Relaxed structures from a DFT study of the etch step (*O)Si(CH3)3 + H2O(g) → *OH + Si(CH3)3(OH)(g) (H2O breaking the last Si-O back bond) on α-cristobalite SiO2(101) with 2.4 OSiMe3 and 2.4 OH per nm²

They can include metastable forms and reference structures, such as a clean host or a free molecule. Learned potentials proposed many of the starting structures, and made any amorphous part.

A slab (C9H40O64Si35), relaxed in r2SCAN+rVV10 with the first 40 atoms held:
148
Lattice="12.8567 0 0 -2.0524 12.6918 0 0 0 25" pbc="T T F"
H 7.08 2.814 6
H 3.353 5.987 6
H -0.375 9.16 6
H 8.755 12.333 6
H 1.73 0.184 6.474
H 10.859 3.357 6.474
H 7.132 6.53 6.474
H 3.405 9.703 6.474
O 5.86 1.102 7.332
O 2.133 4.275 7.332
O 11.262 7.448 7.332
O 7.535 10.621 7.332
Si 6.589 2.542 7.355
Si 2.862 5.715 7.355
Si -0.866 8.888 7.355
Si 8.264 12.061 7.355
Si 2.254 0.295 7.843
O 9.267 0.518 7.774
Si 11.383 3.467 7.843
O 5.539 3.691 7.774
Si 7.656 6.64 7.843
O 1.812 6.864 7.774
Si 3.929 9.813 7.843
O 10.941 10.037 7.774
O 0 2.816 7.898
O 9.129 5.989 7.898
O 5.402 9.162 7.898
O 1.675 12.335 7.898
Si 5.232 0.017 8.345
O 2.383 1.84 8.29
Si 1.505 3.19 8.345
O 11.512 5.013 8.29
Si 10.634 6.363 8.345
O 7.785 8.186 8.29
Si 6.907 9.536 8.345
O 4.058 11.358 8.29
O 7.806 2.577 8.414
O 4.078 5.75 8.414
O 0.351 8.923 8.414
O 9.481 12.096 8.414
Si 9.103 1.721 8.839
Si 1.65 8.069 8.847
O 10.409 2.672 8.866
Si 5.378 4.892 8.853
O 6.681 5.847 8.864
O 2.955 9.019 8.865
Si 10.776 11.237 8.852
O -0.774 12.189 8.865
O 5.303 0.62 9.839
O 1.512 3.803 9.846
O 10.676 6.988 9.83
O 6.932 10.168 9.829
O 8.872 1.134 10.32
O 1.448 7.504 10.344
O 10.548 10.67 10.346
O 5.188 4.322 10.353
O 9.307 5.257 11.248
Si 4.68 0.336 11.297
O 0.18 2.072 11.302
Si 0.942 3.5 11.326
Si 10.053 6.692 11.285
O 5.564 8.448 11.263
Si 6.333 9.874 11.294
O 1.832 11.62 11.262
O 3.655 1.535 11.633
O 9.008 7.863 11.652
O 5.294 11.04 11.701
Si 9.457 1.291 11.814
O -0.102 4.652 11.773
O 10.916 0.613 11.905
Si 5.73 4.472 11.872
Si 1.994 7.668 11.856
O -0.266 10.15 11.928
Si -1.744 10.79 11.858
O 7.204 3.831 12.016
O 3.465 7.022 11.997
O 9.613 2.842 12.244
Si 8.738 4.202 12.342
O 5.84 6.024 12.315
O 2.112 9.21 12.327
Si 1.238 10.572 12.349
O -1.627 12.332 12.339
O 5.831 0.325 12.435
Si 12.42 1.005 12.357
O 2.137 3.51 12.412
O 11.23 6.689 12.393
Si 4.994 7.396 12.358
O 7.523 9.881 12.384
O 8.44 0.534 12.808
Si 3.461 2.654 12.784
O 4.722 3.667 12.843
Si -0.293 5.873 12.817
O 0.98 6.867 12.821
Si 8.829 9.014 12.783
O 10.127 9.969 12.841
Si 5.129 12.207 12.815
O 8.819 4.829 13.839
O 1.329 11.183 13.846
O 12.48 1.588 13.87
O 5.192 8.001 13.858
H 12.24 2.506 14.027
H 4.867 8.891 14.035
H 1.142 12.12 13.976
O 3.279 1.884 14.18
H 9.682 5.108 14.161
O -0.504 5.304 14.316
O 8.643 8.357 14.254
O 5.036 11.556 14.283
H 7.845 7.832 14.382
H 8.088 12.059 14.733
H -0.505 8.409 14.86
H 10.745 7.817 15.287
H 7.822 10.417 15.332
H 8.047 1.605 15.407
H 2.01 6.707 15.437
C 7.64 11.473 15.54
C -1.065 7.823 15.596
Si 5.83 11.849 15.727
Si 3.295 2.086 15.829
H 1.145 3.288 15.776
H 5.469 3.272 15.842
H 4.133 4.414 15.792
Si -0.358 6.116 15.783
H 4.706 0.058 15.99
C 7.66 0.948 16.191
H 0.91 1.604 16.227
C 4.469 3.473 16.233
C 1.441 6.239 16.244
H 6.615 1.206 16.362
C 1.557 2.471 16.371
C 3.846 0.454 16.535
H 1.894 5.272 16.463
H -1.003 8.359 16.547
H 8.173 11.722 16.462
H 0.998 12.399 16.472
H 10.469 5.056 16.73
H 5.179 9.663 16.681
H 11.903 4.071 17.042
C 11.528 5.096 16.998
C 5.03 10.709 16.96
H 3.955 10.888 17.028
H 8.21 1.174 17.109
H 1.556 6.867 17.133
H 4.552 3.622 17.312
H 1.516 2.764 17.423
H 4.128 0.547 17.587
H 11.594 5.518 18.004
H 5.458 10.845 17.956

A slab (C9H40O64Si35), relaxed in r2SCAN+rVV10 with the first 40 atoms held:
148
Lattice="12.8567 0 0 -2.0524 12.6918 0 0 0 25" pbc="T T F"
H 7.08 2.814 6
H 3.353 5.987 6
H -0.375 9.16 6
H 8.755 12.333 6
H 1.73 0.184 6.474
H 10.859 3.357 6.474
H 7.132 6.53 6.474
H 3.405 9.703 6.474
O 5.86 1.102 7.332
O 2.133 4.275 7.332
O 11.262 7.448 7.332
O 7.535 10.621 7.332
Si 6.589 2.542 7.355
Si 2.862 5.715 7.355
Si -0.866 8.888 7.355
Si 8.264 12.061 7.355
Si 2.254 0.294 7.843
O 9.266 0.518 7.774
Si 11.383 3.467 7.843
O 5.539 3.691 7.774
Si 7.656 6.64 7.843
O 1.812 6.864 7.774
Si 3.929 9.813 7.843
O 10.942 10.037 7.774
O 0 2.816 7.898
O 9.129 5.989 7.898
O 5.402 9.162 7.898
O 1.675 12.335 7.898
Si 5.232 0.017 8.345
O 2.383 1.84 8.29
Si 1.505 3.19 8.345
O 11.512 5.013 8.29
Si 10.634 6.363 8.345
O 7.785 8.186 8.29
Si 6.907 9.536 8.345
O 4.058 11.358 8.29
O 7.806 2.577 8.414
O 4.078 5.75 8.414
O 0.351 8.923 8.414
O 9.48 12.096 8.414
Si 9.104 1.723 8.842
Si 1.651 8.068 8.849
O 10.411 2.672 8.866
Si 5.376 4.893 8.85
O 6.681 5.845 8.865
O 2.955 9.02 8.864
Si 10.774 11.236 8.858
O -0.774 12.187 8.866
O 5.301 0.613 9.843
O 1.523 3.796 9.846
O 10.699 6.979 9.831
O 6.922 10.18 9.823
O 8.869 1.164 10.332
O 5.158 4.334 10.348
O 1.466 7.503 10.349
O 10.539 10.677 10.357
O 5.567 8.44 11.244
Si 4.664 0.334 11.296
O 0.188 2.067 11.308
Si 0.944 3.499 11.323
O 9.296 5.271 11.257
Si 10.077 6.688 11.286
Si 6.315 9.878 11.281
O 1.8 11.626 11.259
O 3.651 1.544 11.626
O 9.032 7.871 11.621
O -0.097 4.663 11.737
O 5.268 11.029 11.703
Si 9.436 1.316 11.834
O 10.899 0.647 11.921
Si 5.722 4.47 11.859
Si 1.99 7.673 11.87
Si 11.084 10.789 11.88
O 7.197 3.827 11.955
O 3.469 7.046 12.041
O -0.292 10.157 11.955
O 9.573 2.855 12.315
O 5.847 6.022 12.317
O 2.093 9.22 12.33
O 5.807 0.309 12.444
Si 12.406 1.022 12.374
O 2.137 3.517 12.414
Si 8.714 4.225 12.353
O 11.241 6.686 12.403
Si 5.009 7.399 12.356
O 7.511 9.892 12.364
Si 1.218 10.58 12.356
O -1.67 12.328 12.372
O 8.418 0.529 12.801
Si 3.459 2.659 12.782
O 4.724 3.669 12.842
Si -0.287 5.853 12.819
O 0.977 6.865 12.825
Si 8.799 8.999 12.757
Si 5.111 12.2 12.815
O 10.101 9.948 12.859
O 5.267 8.03 13.845
O 1.325 11.197 13.85
O 12.472 1.622 13.879
O 8.839 4.834 13.852
H 12.198 2.532 14.03
H 8.672 5.772 13.993
H 4.857 8.882 14.041
H 1.154 12.136 13.978
O 3.285 1.883 14.176
O 8.477 8.243 14.169
O -0.446 5.224 14.29
O 5.042 11.554 14.289
H 7.531 8.192 14.363
H 8.099 12.065 14.635
H -0.816 8.25 14.985
H 8.052 1.627 15.347
H 10.471 7.511 15.302
H 7.884 10.45 15.321
C 7.685 11.511 15.481
H 1.775 6.788 15.72
C 11.497 7.585 15.664
Si 5.874 11.874 15.707
Si 3.316 2.08 15.827
H 1.149 3.238 15.804
H 5.459 3.327 15.825
H 4.086 4.428 15.784
Si -0.529 5.929 15.805
H 4.783 0.09 15.954
C 7.711 0.977 16.157
H 0.942 1.545 16.225
C 4.456 3.497 16.222
H 6.673 1.229 16.379
C 1.577 2.419 16.385
H 10.351 4.606 16.419
C 1.208 6.182 16.432
H 8.24 11.814 16.373
C 3.924 0.461 16.518
H 1.096 12.385 16.468
H 1.749 5.248 16.584
H 11.467 8.076 16.641
H 5.271 9.694 16.707
H 11.827 3.775 16.921
C 11.343 4.752 16.853
H 8.306 1.22 17.042
C 5.12 10.743 16.977
H 4.046 10.912 17.072
H 4.54 3.649 17.301
H 1.532 2.692 17.443
H 1.197 6.718 17.385
H 4.224 0.56 17.564
H 11.216 5.132 17.869
H 5.575 10.896 17.958

A slab (C9H40O64Si35), relaxed in r2SCAN+rVV10 with the first 40 atoms held:
148
Lattice="12.8567 0 0 -2.0524 12.6918 0 0 0 25" pbc="T T F"
H 7.08 2.814 6
H 3.353 5.987 6
H -0.375 9.16 6
H 8.755 12.333 6
H 1.73 0.184 6.474
H 10.859 3.357 6.474
H 7.132 6.53 6.474
H 3.405 9.703 6.474
O 5.86 1.102 7.332
O 2.133 4.275 7.332
O 11.262 7.448 7.332
O 7.535 10.621 7.332
Si 6.589 2.542 7.355
Si 2.862 5.715 7.355
Si -0.866 8.888 7.355
Si 8.264 12.061 7.355
Si 2.254 0.295 7.843
O 9.267 0.518 7.774
Si 11.383 3.467 7.843
O 5.539 3.691 7.774
Si 7.656 6.64 7.843
O 1.812 6.864 7.774
Si 3.929 9.813 7.843
O 10.941 10.037 7.774
O 0 2.816 7.898
O 9.129 5.989 7.898
O 5.402 9.162 7.898
O 1.675 12.335 7.898
Si 5.232 0.017 8.345
O 2.383 1.84 8.29
Si 1.505 3.19 8.345
O 11.512 5.013 8.29
Si 10.634 6.363 8.345
O 7.785 8.186 8.29
Si 6.907 9.536 8.345
O 4.058 11.358 8.29
O 7.806 2.577 8.414
O 4.078 5.75 8.414
O 0.351 8.923 8.414
O 9.481 12.096 8.414
Si 9.104 1.724 8.841
Si 5.376 4.893 8.85
Si 1.651 8.068 8.849
O 10.411 2.672 8.865
O 6.682 5.845 8.865
O 2.955 9.02 8.864
Si 10.775 11.236 8.858
O -0.773 12.187 8.866
O 5.299 0.612 9.844
O 1.523 3.795 9.846
O 10.7 6.978 9.831
O 6.923 10.179 9.824
O 8.869 1.166 10.332
O 5.157 4.334 10.348
O 1.464 7.504 10.349
O 10.54 10.676 10.357
O 5.569 8.439 11.244
Si 4.664 0.333 11.297
O 0.188 2.067 11.309
Si 0.944 3.499 11.323
O 9.298 5.27 11.258
Si 10.078 6.688 11.286
Si 6.315 9.877 11.281
O 1.8 11.625 11.261
O 3.651 1.542 11.628
O 9.034 7.872 11.619
O -0.097 4.663 11.737
O 5.267 11.029 11.698
Si 9.435 1.316 11.835
O 10.899 0.649 11.921
Si 5.722 4.47 11.858
Si 1.99 7.672 11.869
Si 11.084 10.788 11.881
O 7.197 3.828 11.951
O 3.469 7.044 12.035
O -0.292 10.156 11.959
O 9.571 2.855 12.319
O 5.847 6.021 12.319
O 2.094 9.219 12.331
O 5.808 0.308 12.444
Si 12.406 1.022 12.375
O 2.138 3.518 12.413
Si 8.713 4.225 12.353
O 11.243 6.688 12.403
Si 5.008 7.398 12.356
O 7.511 9.892 12.365
Si 1.218 10.579 12.358
O -1.671 12.328 12.372
O 8.418 0.526 12.801
Si 3.459 2.658 12.782
O 4.725 3.667 12.842
Si -0.286 5.853 12.819
O 0.979 6.863 12.826
Si 8.799 8.998 12.756
Si 5.111 12.197 12.813
O 10.1 9.948 12.859
O 5.26 8.031 13.845
O 12.472 1.622 13.879
O 8.834 4.837 13.851
O 1.327 11.196 13.852
H 12.205 2.535 14.03
H 8.662 5.775 13.99
H 4.852 8.883 14.038
H 1.152 12.135 13.981
O 3.284 1.884 14.178
O 8.475 8.237 14.166
O -0.446 5.223 14.289
O 5.043 11.546 14.285
H 7.53 8.197 14.365
H 8.098 12.007 14.632
H -0.807 8.247 14.975
H 10.474 7.523 15.297
H 8.173 1.614 15.367
H 7.87 10.418 15.371
C 7.677 11.485 15.495
H 1.769 6.791 15.748
C 11.501 7.59 15.657
Si 5.869 11.869 15.705
Si 3.315 2.082 15.828
H 1.14 3.229 15.815
H 5.451 3.342 15.828
H 4.072 4.435 15.777
Si -0.536 5.928 15.804
H 4.78 0.089 15.941
C 7.725 0.979 16.135
H 6.68 1.269 16.246
H 0.945 1.532 16.226
C 4.445 3.508 16.221
C 1.574 2.409 16.39
H 10.334 4.613 16.398
C 1.197 6.172 16.445
H 8.232 11.814 16.378
C 3.934 0.467 16.519
H 1.102 12.394 16.488
H 1.738 5.236 16.585
H 11.478 8.084 16.632
H 5.221 9.705 16.708
C 11.322 4.755 16.843
H 11.802 3.777 16.917
C 5.093 10.757 16.978
H 8.231 1.201 17.079
H 4.023 10.948 17.076
H 4.524 3.664 17.299
H 1.532 2.676 17.449
H 1.178 6.692 17.407
H 4.254 0.572 17.558
H 11.185 5.137 17.858
H 5.553 10.9 17.959
